Relaxed structures: F-43m InAs(110) on Pna21 BiInO3(010)

2 cells of InAs(110) on 1 of BiInO3(010), with [001] along [100]; the film is strained by −1.9% and −3.3% in the plane and +2.0% along its normal. The learned potential PET-MAD placed the film on the substrate, for up to three pairs of terminations. DFT then relaxed up to 6 Å on each side of the interface, with the rest of the substrate held and the rest of the film rigid, and the same atoms of each slab alone.

The interface (22 As, 14 Bi, 36 In and 42 O atoms), relaxed in r2SCAN+rVV10:
114
Lattice="5.9716 0 0 0 8.3225 0 0 0 56" pbc="T T F"
O 4.521 7.03 6.791
O 4.237 1.939 6.935
O 5.772 4.326 7.31
Bi 3.586 3.946 7.495
Bi 3.062 8.303 7.46
In 0.108 2.243 7.906
In 0.149 6.371 7.854
O 2.163 6.227 8.45
O 0.465 0.245 8.489
O 1.917 2.888 8.713
O 4.623 3.124 9.382
O 3.402 0.262 9.638
O 5.121 6.324 9.762
In 3.037 6.462 10.392
Bi 5.676 0.025 10.533
In 2.985 2.256 10.451
Bi 0.399 4.254 10.511
O 2.676 4.474 11.149
O 0.992 2.202 11.356
O 1.297 7.114 11.553
O 4.215 7.118 12.171
O 3.966 2.22 12.368
O 5.694 4.45 12.622
Bi 2.635 0.013 13.273
In 5.971 2.306 13.267
Bi 3.336 4.175 13.258
In 0.001 6.467 13.264
O 0.278 0.289 13.909
O 2.005 6.381 14.163
O 1.757 2.957 14.36
O 4.743 2.957 14.981
O 4.991 6.381 15.177
O 3.264 0.289 15.432
Bi 5.621 0.013 16.067
In 2.985 2.306 16.073
Bi 0.35 4.175 16.082
In 2.987 6.467 16.077
O 2.708 4.45 16.718
O 0.981 2.22 16.972
O 1.229 7.118 17.169
O 4.215 7.118 17.79
O 3.966 2.22 17.986
O 5.694 4.45 18.241
Bi 2.635 0.013 18.891
In 5.971 2.306 18.886
Bi 3.336 4.175 18.877
In 0.001 6.467 18.882
O 0.278 0.289 19.527
O 2.005 6.381 19.781
O 1.757 2.957 19.978
O 4.693 2.951 20.608
O 4.997 6.378 20.796
O 3.318 0.304 20.987
Bi 5.564 0.092 21.644
In 2.925 2.311 21.741
Bi 0.28 4.188 21.654
In 2.988 6.44 21.684
O 0.886 2.214 22.515
O 2.604 4.466 22.476
O 1.413 7.342 22.853
O 4.219 7.101 23.348
O 3.843 1.867 23.584
O 5.484 4.42 23.679
In 5.799 2.258 24.373
In 5.945 6.403 24.365
Bi 2.683 8.129 24.606
Bi 2.995 4.27 24.69
O 0.424 0.254 25.058
O 1.886 6.096 25.189
O 1.309 3.209 25.551
As 4.763 6.144 26.892
As 4.414 2.18 26.959
In 5.965 0.126 27.187
In 0.295 4.007 27.259
As 1.771 0.039 29.13
In 3.315 6.269 29.087
In 3.312 2.122 29.308
As 1.795 4.198 29.34
As 4.703 6.306 31.349
As 4.808 2.076 31.435
In 0.384 8.307 31.37
In 0.275 4.234 31.453
As 1.774 0.03 33.592
In 3.324 2.111 33.592
As 1.774 4.192 33.592
In 3.324 6.272 33.592
In 0.339 0.03 35.788
As 4.76 2.111 35.788
In 0.339 4.191 35.788
As 4.76 6.272 35.788
As 1.774 0.03 37.984
In 3.324 2.111 37.984
As 1.774 4.192 37.984
In 3.324 6.272 37.984
In 0.339 0.03 40.18
As 4.76 2.111 40.179
In 0.339 4.191 40.18
As 4.76 6.272 40.179
As 1.774 0.03 42.375
In 3.324 2.111 42.376
As 1.774 4.192 42.375
In 3.324 6.272 42.376
In 0.313 0.034 44.532
In 0.313 4.195 44.532
As 4.726 2.115 44.595
As 4.726 6.276 44.595
As 1.781 0.037 46.718
As 1.781 4.199 46.718
In 3.337 2.118 46.855
In 3.337 6.279 46.855
In 5.859 0.037 48.477
In 5.859 4.198 48.477
As 4.529 2.117 49.231
As 4.529 6.278 49.231

The strained slab of F-43m InAs(110) alone (22 As and 22 In atoms), relaxed in r2SCAN+rVV10:
44
Lattice="5.9716 0 0 0 8.3225 0 0 0 35.84" pbc="T T F"
As 4.526 2.116 6.671
As 4.524 6.28 6.672
In 5.855 0.038 7.427
In 5.854 4.199 7.423
In 3.334 2.115 9.046
In 3.332 6.275 9.046
As 1.775 0.034 9.187
As 1.772 4.194 9.185
As 4.718 2.115 11.309
As 4.719 6.275 11.309
In 0.308 0.034 11.372
In 0.308 4.195 11.372
As 1.766 0.033 13.529
In 3.317 2.114 13.529
As 1.766 4.194 13.529
In 3.317 6.275 13.529
In 0.331 0.033 15.725
As 4.752 2.114 15.725
In 0.331 4.194 15.725
As 4.752 6.275 15.725
As 1.766 0.033 17.921
In 3.317 2.114 17.921
As 1.766 4.194 17.921
In 3.317 6.275 17.921
In 0.331 0.033 20.117
As 4.752 2.114 20.117
In 0.331 4.194 20.117
As 4.752 6.275 20.117
As 1.766 0.033 22.312
In 3.317 2.114 22.313
As 1.766 4.194 22.312
In 3.317 6.275 22.313
In 0.305 0.036 24.469
As 4.718 2.117 24.533
In 0.305 4.198 24.469
As 4.718 6.278 24.533
As 1.773 0.04 26.655
As 1.773 4.201 26.655
In 3.329 2.12 26.793
In 3.329 6.281 26.793
In 5.851 0.039 28.414
In 5.851 4.2 28.414
As 4.521 2.119 29.169
As 4.521 6.281 29.169
